Relaxed surfaces of Co10Al9Mn (P1)

Miller indices refer to the conventional cell with roughly a = 7.0 Å, b = 7.0 Å, c = 5.7 Å, alpha = 65.9°, beta = 65.9°, gamma = 80.4°. A slab's termination, or an adsorbate's site, needn't be the most stable one. Unless it was free, the lattice is the bulk crystal's, which may come from another functional.

A (130) slab (36 Al, 40 Co and 4 Mn atoms, net moment 2.9 μB), relaxed in RPBE with the first 40 atoms held:
80
Lattice="5.7641 0 0 0.0039 20.3855 0 0 0 20.5111" pbc="T T F"
Co 1.44 0.009 9.235
Al 0.016 2.023 9.235
Co 2.945 6.113 9.17
Co 4.346 8.155 9.248
Co 4.311 12.23 9.25
Al 2.882 18.349 9.244
Al 0.019 18.369 9.226
Co 4.339 -0.001 9.258
Al 2.896 2.036 9.255
Co 1.462 4.081 9.262
Co 4.346 4.064 9.253
Al 0.044 6.112 9.281
Co 1.464 8.138 9.257
Al 2.906 10.174 9.255
Al 5.76 10.177 9.269
Mn 1.422 12.231 9.311
Al 2.908 14.292 9.251
Al 5.755 14.282 9.252
Co 1.452 16.311 9.25
Co 4.333 16.322 9.261
Co 0.077 12.228 11.2
Al 0.036 0.022 11.281
Al 2.883 0.012 11.282
Co 4.344 2.041 11.281
Co 1.461 2.051 11.291
Al 0.01 4.079 11.274
Al 2.911 4.099 11.257
Co 1.471 6.114 11.288
Co 4.336 6.125 11.265
Al 2.912 8.138 11.265
Al 0.027 8.151 11.285
Co 1.477 10.179 11.283
Co 4.357 10.197 11.292
Al 2.94 12.227 11.311
Co 1.477 14.271 11.278
Co 4.36 14.254 11.287
Al 0.037 16.289 11.286
Al 2.892 16.293 11.299
Co 1.443 18.345 11.28
Mn 4.318 18.346 11.341
Al 2.926 12.28 7.027
Al 5.717 12.285 7.005
Al 0.074 3.984 7.139
Mn 4.325 6.136 7.103
Al 0.076 8.288 7.131
Al 2.841 8.298 7.149
Al 2.884 16.302 7.14
Al 2.908 20.361 7.078
Al 2.854 3.957 7.151
Al 0.014 16.293 7.154
Co 1.432 1.937 7.293
Co 4.36 1.969 7.29
Co 1.485 6.132 7.307
Co 4.337 10.247 7.29
Co 1.439 10.345 7.338
Co 1.444 14.243 7.32
Co 4.325 14.294 7.282
Co 1.44 18.357 7.256
Co 4.346 18.359 7.257
Co 0.011 20.34 7.271
Co 1.478 8.192 13.242
Co 4.346 8.236 13.24
Co 1.443 12.251 13.199
Co 4.382 12.251 13.224
Co 4.341 16.369 13.222
Co 4.342 20.233 13.209
Co 4.341 4.065 13.265
Co 1.488 16.307 13.262
Co 2.875 18.309 13.307
Co 1.475 20.321 13.259
Al 2.962 1.928 13.389
Al 5.729 1.92 13.407
Al 2.962 6.218 13.379
Al 5.741 6.22 13.365
Al 0.039 10.218 13.391
Al 2.905 10.228 13.419
Al 0.025 14.286 13.392
Al 2.922 14.258 13.41
Mn 1.464 4.073 13.513
Al 0.094 18.303 13.572

A (130) slab with H added as an adsorbate (36 Al, 40 Co, 1 H and 4 Mn atoms, net moment 3.5 μB), relaxed in RPBE with the first 40 atoms held:
81
Lattice="5.7641 0 0 0.0039 20.3855 0 0 0 20.5111" pbc="T T F"
Al 2.926 12.28 5.777
Al 5.717 12.285 5.755
Al 2.908 20.361 5.828
Al 0.074 3.984 5.889
Al 2.854 3.957 5.901
Mn 4.325 6.136 5.853
Al 0.076 8.288 5.881
Al 2.841 8.298 5.899
Al 0.014 16.293 5.904
Al 2.884 16.302 5.89
Co 1.432 1.937 6.043
Co 4.36 1.969 6.04
Co 4.337 10.247 6.04
Co 4.325 14.294 6.032
Co 1.44 18.357 6.006
Co 4.346 18.359 6.007
Co 0.011 20.34 6.021
Co 1.485 6.132 6.057
Co 1.439 10.345 6.088
Co 1.444 14.243 6.07
Co 2.945 6.113 7.92
Co 1.44 0.009 7.985
Co 4.339 -0.001 8.008
Al 0.016 2.023 7.985
Al 2.896 2.036 8.005
Co 1.462 4.081 8.012
Co 4.346 4.064 8.003
Al 0.044 6.112 8.031
Co 1.464 8.138 8.007
Co 4.346 8.155 7.998
Al 2.906 10.174 8.005
Al 5.76 10.177 8.019
Co 4.311 12.23 8
Al 2.908 14.292 8.001
Al 5.755 14.282 8.002
Co 1.452 16.311 8
Co 4.333 16.322 8.011
Al 2.882 18.349 7.994
Al 0.019 18.369 7.976
Mn 1.422 12.231 8.061
Al 0.056 0.047 10.048
Al 2.858 0.053 10.004
Co 4.35 2.046 10.02
Al 0.009 4.088 10.031
Al 2.922 4.102 10.033
Co 1.482 6.097 10.03
Co 4.339 6.12 9.988
Al 2.898 8.144 10.012
Al 0.034 8.154 10.032
Co 1.458 10.228 10.015
Co 4.354 10.187 10.038
Co 1.452 14.176 9.996
Co 4.353 14.23 10.023
Al 0.056 16.228 10.003
Al 2.858 16.222 10.02
Co 1.458 2.086 10.063
Al 2.966 12.208 10.089
Co 5.758 12.195 10.109
Co 1.463 18.332 10.079
Mn 4.334 18.318 10.198
Co 4.354 16.384 11.943
Co 1.534 0.001 12.033
Co 4.379 4.086 12.025
Co 1.478 8.192 11.984
Co 4.338 8.239 11.977
Co 1.459 12.248 11.987
Co 4.349 12.25 12.045
Co 1.462 16.32 11.995
Co 4.288 20.283 11.98
Al 2.975 2.003 12.126
Al 2.965 6.215 12.118
Al 5.738 6.241 12.11
Al 0.018 14.284 12.146
Co 2.858 18.27 12.15
Al 5.728 1.924 12.17
Al 0.036 10.209 12.162
Al 2.892 10.21 12.185
Al 2.906 14.281 12.154
Mn 1.424 4.095 12.269
Al 0.114 18.37 12.351
H 2.893 19.851 12.96

A (130) slab with H added as an adsorbate (36 Al, 40 Co, 1 H and 4 Mn atoms, net moment 3.5 μB), relaxed in RPBE with the first 40 atoms held:
81
Lattice="5.7641 0 0 0.0039 20.3855 0 0 0 20.5111" pbc="T T F"
Al 2.926 12.28 5.777
Al 5.717 12.285 5.755
Al 2.908 20.361 5.828
Al 0.074 3.984 5.889
Al 2.854 3.957 5.901
Mn 4.325 6.136 5.853
Al 0.076 8.288 5.881
Al 2.841 8.298 5.899
Al 0.014 16.293 5.904
Al 2.884 16.302 5.89
Co 1.432 1.937 6.043
Co 4.36 1.969 6.04
Co 4.337 10.247 6.04
Co 4.325 14.294 6.032
Co 1.44 18.357 6.006
Co 4.346 18.359 6.007
Co 0.011 20.34 6.021
Co 1.485 6.132 6.057
Co 1.439 10.345 6.088
Co 1.444 14.243 6.07
Co 2.945 6.113 7.92
Co 1.44 0.009 7.985
Co 4.339 -0.001 8.008
Al 0.016 2.023 7.985
Al 2.896 2.036 8.005
Co 1.462 4.081 8.012
Co 4.346 4.064 8.003
Al 0.044 6.112 8.031
Co 1.464 8.138 8.007
Co 4.346 8.155 7.998
Al 2.906 10.174 8.005
Al 5.76 10.177 8.019
Co 4.311 12.23 8
Al 2.908 14.292 8.001
Al 5.755 14.282 8.002
Co 1.452 16.311 8
Co 4.333 16.322 8.011
Al 2.882 18.349 7.994
Al 0.019 18.369 7.976
Mn 1.422 12.231 8.061
Al 0.055 0.058 10.007
Al 2.857 0.05 10.023
Co 4.347 2.05 10.019
Al 0.01 4.085 10.047
Al 2.92 4.095 10.024
Co 1.483 6.09 10.026
Co 4.339 6.111 9.987
Al 0.035 8.145 10.031
Al 2.899 8.138 10.013
Co 1.458 10.22 10.013
Co 4.355 10.18 10.037
Co 1.452 14.183 10.008
Co 4.354 14.235 10.031
Al 0.058 16.237 10.046
Al 2.862 16.225 10
Co 1.458 2.088 10.057
Al 2.967 12.202 10.09
Co 5.759 12.196 10.099
Co 1.461 18.337 10.077
Mn 4.332 18.336 10.196
Co 4.365 20.219 11.945
Co 4.332 4.055 12.031
Co 1.475 8.167 11.985
Co 4.344 8.213 11.978
Co 1.443 12.214 11.984
Co 4.373 12.214 12.041
Co 1.549 16.246 12.019
Co 4.279 16.31 11.977
Co 1.456 20.305 12.005
Al 2.964 1.909 12.141
Al 2.966 6.204 12.118
Al 5.741 6.2 12.104
Co 2.866 18.348 12.15
Al 5.727 1.925 12.161
Al 0.039 10.175 12.165
Al 2.894 10.188 12.178
Al 2.913 14.202 12.159
Al 0.023 14.274 12.153
Mn 1.48 4.059 12.277
Al 0.113 18.232 12.345
H 2.899 16.76 12.966

A (130) slab with H added as an adsorbate (36 Al, 40 Co, 1 H and 4 Mn atoms, net moment 2.7 μB), relaxed in RPBE with the first 40 atoms held:
81
Lattice="5.7641 0 0 0.0039 20.3855 0 0 0 20.5111" pbc="T T F"
Al 2.926 12.28 5.777
Al 5.717 12.285 5.755
Al 2.908 20.361 5.828
Al 0.074 3.984 5.889
Al 2.854 3.957 5.901
Mn 4.325 6.136 5.853
Al 0.076 8.288 5.881
Al 2.841 8.298 5.899
Al 0.014 16.293 5.904
Al 2.884 16.302 5.89
Co 1.432 1.937 6.043
Co 4.36 1.969 6.04
Co 4.337 10.247 6.04
Co 4.325 14.294 6.032
Co 1.44 18.357 6.006
Co 4.346 18.359 6.007
Co 0.011 20.34 6.021
Co 1.485 6.132 6.057
Co 1.439 10.345 6.088
Co 1.444 14.243 6.07
Co 2.945 6.113 7.92
Co 1.44 0.009 7.985
Co 4.339 -0.001 8.008
Al 0.016 2.023 7.985
Al 2.896 2.036 8.005
Co 1.462 4.081 8.012
Co 4.346 4.064 8.003
Al 0.044 6.112 8.031
Co 1.464 8.138 8.007
Co 4.346 8.155 7.998
Al 2.906 10.174 8.005
Al 5.76 10.177 8.019
Co 4.311 12.23 8
Al 2.908 14.292 8.001
Al 5.755 14.282 8.002
Co 1.452 16.311 8
Co 4.333 16.322 8.011
Al 2.882 18.349 7.994
Al 0.019 18.369 7.976
Mn 1.422 12.231 8.061
Al 0.056 0.044 10.021
Al 2.858 0.053 10.016
Co 4.351 2.049 10.026
Al 0.007 4.083 10.005
Al 2.926 4.093 10.048
Co 1.474 6.083 10.043
Co 4.342 6.11 9.998
Al 2.896 8.132 10.007
Al 0.034 8.155 10.028
Co 1.459 10.223 10.015
Co 4.352 10.187 10.036
Co 1.45 14.175 9.998
Co 4.356 14.228 10.025
Al 0.055 16.233 10.012
Al 2.861 16.222 10.015
Co 1.456 2.09 10.067
Al 2.966 12.207 10.09
Co 5.758 12.194 10.11
Co 1.463 18.331 10.081
Mn 4.337 18.325 10.204
Co 4.339 16.361 11.95
Co 4.465 4.047 12.041
Co 1.483 8.174 11.982
Co 4.327 8.217 11.964
Co 1.456 12.233 11.988
Co 4.352 12.237 12.045
Co 1.476 16.295 11.998
Co 4.327 20.219 11.955
Co 1.495 20.312 12.015
Al 2.97 1.95 12.147
Al 2.963 6.181 12.123
Al 5.738 6.256 12.105
Co 2.851 18.291 12.122
Al 5.73 1.862 12.153
Mn 1.395 4.051 12.239
Al 0.032 10.187 12.16
Al 2.893 10.198 12.181
Al 0.019 14.278 12.151
Al 2.907 14.264 12.16
Al 0.104 18.3 12.381
H 5.572 4.565 13.154

A (130) slab (36 Al, 40 Co and 4 Mn atoms, net moment 3.3 μB), relaxed in RPBE with the first 40 atoms held:
80
Lattice="5.7641 0 0 0.0039 20.3855 0 0 0 20.5111" pbc="T T F"
Al 2.926 12.28 5.777
Al 5.717 12.285 5.755
Al 2.908 20.361 5.828
Al 0.074 3.984 5.889
Al 2.854 3.957 5.901
Mn 4.325 6.136 5.853
Al 0.076 8.288 5.881
Al 2.841 8.298 5.899
Al 0.014 16.293 5.904
Al 2.884 16.302 5.89
Co 1.432 1.937 6.043
Co 4.36 1.969 6.04
Co 4.337 10.247 6.04
Co 4.325 14.294 6.032
Co 1.44 18.357 6.006
Co 4.346 18.359 6.007
Co 0.011 20.34 6.021
Co 1.485 6.132 6.057
Co 1.439 10.345 6.088
Co 1.444 14.243 6.07
Co 2.945 6.113 7.92
Co 1.44 0.009 7.985
Co 4.339 -0.001 8.008
Al 0.016 2.023 7.985
Al 2.896 2.036 8.005
Co 1.462 4.081 8.012
Co 4.346 4.064 8.003
Al 0.044 6.112 8.031
Co 1.464 8.138 8.007
Co 4.346 8.155 7.998
Al 2.906 10.174 8.005
Al 5.76 10.177 8.019
Co 4.311 12.23 8
Al 2.908 14.292 8.001
Al 5.755 14.282 8.002
Co 1.452 16.311 8
Co 4.333 16.322 8.011
Al 2.882 18.349 7.994
Al 0.019 18.369 7.976
Mn 1.422 12.231 8.061
Al 2.858 0.05 10.022
Al 0.052 0.053 10.015
Co 4.347 2.05 10.02
Al 0.01 4.087 10.046
Al 2.92 4.096 10.025
Co 1.483 6.093 10.027
Co 4.338 6.114 9.989
Al 0.034 8.149 10.031
Al 2.899 8.141 10.015
Co 1.458 10.225 10.014
Co 4.354 10.185 10.038
Co 1.45 14.176 9.998
Co 4.357 14.23 10.025
Al 0.057 16.235 10.017
Al 2.861 16.224 10.007
Co 1.456 2.087 10.059
Al 2.967 12.207 10.091
Co 5.758 12.196 10.108
Co 1.461 18.334 10.08
Mn 4.339 18.326 10.205
Co 4.327 16.366 11.944
Co 4.338 4.061 12.03
Co 1.472 8.18 11.985
Co 4.346 8.225 11.978
Co 1.456 12.239 11.988
Co 4.357 12.24 12.045
Co 1.495 16.299 11.994
Co 4.352 20.225 11.958
Co 1.462 20.32 12.013
Al 2.965 1.918 12.145
Al 2.965 6.212 12.12
Al 5.741 6.209 12.103
Co 2.851 18.312 12.118
Al 5.725 1.924 12.163
Al 0.037 10.198 12.163
Al 2.894 10.199 12.18
Al 0.021 14.288 12.151
Al 2.91 14.263 12.16
Mn 1.475 4.066 12.276
Al 0.105 18.285 12.38

A (130) slab with N added as an adsorbate (36 Al, 40 Co, 4 Mn and 1 N atoms, net moment 0.6 μB), relaxed in RPBE with the first 40 atoms held:
81
Lattice="5.7641 0 0 0.0039 20.3855 0 0 0 20.5111" pbc="T T F"
Al 2.926 12.28 5.777
Al 5.717 12.285 5.755
Al 2.908 20.361 5.828
Al 0.074 3.984 5.889
Al 2.854 3.957 5.901
Mn 4.325 6.136 5.853
Al 0.076 8.288 5.881
Al 2.841 8.298 5.899
Al 0.014 16.293 5.904
Al 2.884 16.302 5.89
Co 1.432 1.937 6.043
Co 4.36 1.969 6.04
Co 4.337 10.247 6.04
Co 4.325 14.294 6.032
Co 1.44 18.357 6.006
Co 4.346 18.359 6.007
Co 0.011 20.34 6.021
Co 1.485 6.132 6.057
Co 1.439 10.345 6.088
Co 1.444 14.243 6.07
Co 2.945 6.113 7.92
Co 1.44 0.009 7.985
Co 4.339 -0.001 8.008
Al 0.016 2.023 7.985
Al 2.896 2.036 8.005
Co 1.462 4.081 8.012
Co 4.346 4.064 8.003
Al 0.044 6.112 8.031
Co 1.464 8.138 8.007
Co 4.346 8.155 7.998
Al 2.906 10.174 8.005
Al 5.76 10.177 8.019
Co 4.311 12.23 8
Al 2.908 14.292 8.001
Al 5.755 14.282 8.002
Co 1.452 16.311 8
Co 4.333 16.322 8.011
Al 2.882 18.349 7.994
Al 0.019 18.369 7.976
Mn 1.422 12.231 8.061
Al 0.054 0.044 10.019
Al 2.859 0.056 10.013
Co 4.358 2.056 10.047
Al 0.005 4.089 10
Al 2.919 4.089 10.006
Co 1.486 6.077 10.041
Co 4.331 6.096 10.013
Al 2.901 8.131 10.008
Al 0.033 8.152 10.026
Co 1.46 10.221 10.017
Co 4.352 10.186 10.037
Co 1.451 14.176 9.998
Co 4.356 14.229 10.026
Al 0.056 16.234 10.014
Al 2.861 16.223 10.015
Co 1.439 2.1 10.079
Al 2.967 12.206 10.09
Co 5.76 12.194 10.108
Co 1.465 18.331 10.08
Mn 4.335 18.328 10.205
Co 1.492 8.194 11.979
Co 4.331 8.204 11.966
Co 1.456 12.235 11.987
Co 4.355 12.241 12.044
Co 1.479 16.3 11.999
Co 4.337 16.364 11.95
Co 4.334 20.246 11.96
Co 1.492 20.296 12.007
Al 2.931 1.942 12.121
Co 4.404 4.075 12.102
Al 0.014 6.266 12.083
Co 2.856 18.298 12.126
Al 0.005 1.842 12.218
Mn 1.408 4.055 12.19
Al 2.945 6.179 12.173
Al 0.027 10.189 12.161
Al 2.905 10.203 12.185
Al 0.021 14.282 12.15
Al 2.907 14.264 12.16
Al 0.096 18.3 12.385
N 0.039 3.627 13.15

A (130) slab with N added as an adsorbate (36 Al, 40 Co, 4 Mn and 1 N atoms, net moment 1.9 μB), relaxed in RPBE with the first 40 atoms held:
81
Lattice="5.7641 0 0 0.0039 20.3855 0 0 0 20.5111" pbc="T T F"
Mn 1.464 4.073 5.749
Al 0.094 18.303 5.689
Al 2.905 10.228 5.842
Al 2.962 1.928 5.872
Al 5.729 1.92 5.854
Al 2.962 6.218 5.882
Al 5.741 6.22 5.896
Al 0.039 10.218 5.87
Al 0.025 14.286 5.869
Al 2.922 14.258 5.851
Co 4.341 4.065 5.996
Co 1.478 8.192 6.019
Co 4.346 8.236 6.022
Co 4.382 12.251 6.037
Co 1.488 16.307 5.999
Co 4.341 16.369 6.039
Co 2.875 18.309 5.955
Co 1.475 20.321 6.002
Co 1.443 12.251 6.062
Co 4.342 20.233 6.052
Al 2.94 12.227 7.95
Mn 4.318 18.346 7.92
Al 0.036 0.022 7.98
Al 2.883 0.012 7.979
Co 4.344 2.041 7.981
Co 1.461 2.051 7.971
Al 0.01 4.079 7.987
Al 2.911 4.099 8.005
Co 1.471 6.114 7.973
Co 4.336 6.125 7.996
Al 2.912 8.138 7.996
Al 0.027 8.151 7.976
Co 1.477 10.179 7.978
Co 4.357 10.197 7.969
Co 1.477 14.271 7.983
Co 4.36 14.254 7.974
Al 0.037 16.289 7.976
Al 2.892 16.293 7.962
Co 1.443 18.345 7.981
Co 0.077 12.228 8.061
Al 2.907 2.033 9.929
Al 0.051 6.109 9.948
Al 0.007 2.037 10.002
Co 1.448 4.061 10.009
Co 1.463 8.147 10.006
Co 4.341 8.097 10.047
Al 2.951 10.143 9.981
Al 5.75 10.168 9.972
Co 4.32 12.254 10.006
Al 5.743 14.332 9.99
Al 2.952 14.363 9.994
Co 1.46 16.336 9.991
Co 4.341 16.38 9.97
Co 4.347 20.371 10.025
Co 1.451 0.011 10.06
Co 4.332 4.099 10.063
Co 2.91 6.108 10.113
Al 0.037 18.373 10.055
Al 2.865 18.354 10.086
Mn 1.488 12.261 10.159
Co 1.466 10.387 11.908
Co 1.467 14.225 11.919
Co 1.599 2 11.964
Co 4.175 2.067 12.012
Co 1.415 6.163 11.954
Co 4.338 10.264 11.965
Co 4.331 14.313 11.977
Co 1.392 18.375 12.038
Co 4.401 18.374 12.02
Co 5.759 0.097 12.078
Al 0.064 3.988 12.145
Al 2.828 4.108 12.119
Mn 4.396 6.177 12.122
Al 2.837 8.301 12.12
Al 0.026 16.29 12.105
Al 2.89 16.336 12.123
Al 0.087 8.337 12.152
Al 2.919 20.318 12.154
Al 5.701 12.296 12.333
Al 2.981 12.294 12.356
N 0.011 1.881 12.713

A (130) slab with N added as an adsorbate (36 Al, 40 Co, 4 Mn and 1 N atoms, net moment 4.6 μB), relaxed in RPBE with the first 40 atoms held:
81
Lattice="5.7641 0 0 0.0039 20.3855 0 0 0 20.5111" pbc="T T F"
Mn 1.464 4.073 5.749
Al 0.094 18.303 5.689
Al 2.905 10.228 5.842
Al 2.962 1.928 5.872
Al 5.729 1.92 5.854
Al 2.962 6.218 5.882
Al 5.741 6.22 5.896
Al 0.039 10.218 5.87
Al 0.025 14.286 5.869
Al 2.922 14.258 5.851
Co 4.341 4.065 5.996
Co 1.478 8.192 6.019
Co 4.346 8.236 6.022
Co 4.382 12.251 6.037
Co 1.488 16.307 5.999
Co 4.341 16.369 6.039
Co 2.875 18.309 5.955
Co 1.475 20.321 6.002
Co 1.443 12.251 6.062
Co 4.342 20.233 6.052
Al 2.94 12.227 7.95
Mn 4.318 18.346 7.92
Al 0.036 0.022 7.98
Al 2.883 0.012 7.979
Co 4.344 2.041 7.981
Co 1.461 2.051 7.971
Al 0.01 4.079 7.987
Al 2.911 4.099 8.005
Co 1.471 6.114 7.973
Co 4.336 6.125 7.996
Al 2.912 8.138 7.996
Al 0.027 8.151 7.976
Co 1.477 10.179 7.978
Co 4.357 10.197 7.969
Co 1.477 14.271 7.983
Co 4.36 14.254 7.974
Al 0.037 16.289 7.976
Al 2.892 16.293 7.962
Co 1.443 18.345 7.981
Co 0.077 12.228 8.061
Co 1.435 0.008 10.037
Al 0.01 2.044 10.003
Al 2.903 2.034 10.006
Co 1.466 4.077 9.982
Co 4.324 4.112 10.034
Al 0.051 6.104 9.969
Co 1.467 8.133 10.001
Co 4.339 8.081 10.041
Al 2.954 10.128 9.986
Al 5.748 10.15 9.966
Co 4.317 12.232 10.003
Al 2.948 14.348 9.979
Al 5.744 14.304 9.98
Co 1.464 16.336 10.021
Co 4.334 16.375 10.002
Al 0.033 18.359 10.033
Co 4.356 20.369 10.007
Co 2.911 6.098 10.089
Al 2.863 18.366 10.074
Mn 1.49 12.236 10.157
Co 1.45 10.34 11.907
Co 1.487 14.15 11.914
Co 1.436 1.944 11.966
Co 4.368 1.995 11.987
Co 1.474 6.135 11.958
Co 4.357 10.216 11.964
Co 4.304 14.233 11.964
Co 5.759 0.022 12.098
Al 0.081 3.999 12.111
Al 2.837 3.969 12.112
Mn 4.319 6.13 12.131
Al 0.085 8.272 12.135
Al 2.84 8.287 12.124
Al 0.023 16.128 12.094
Co 1.345 18.27 12.107
Co 4.437 18.277 12.089
Al 2.912 20.348 12.092
Al 2.894 16.247 12.163
Al 5.702 12.25 12.336
Al 2.98 12.214 12.367
N 5.766 18.952 13.066
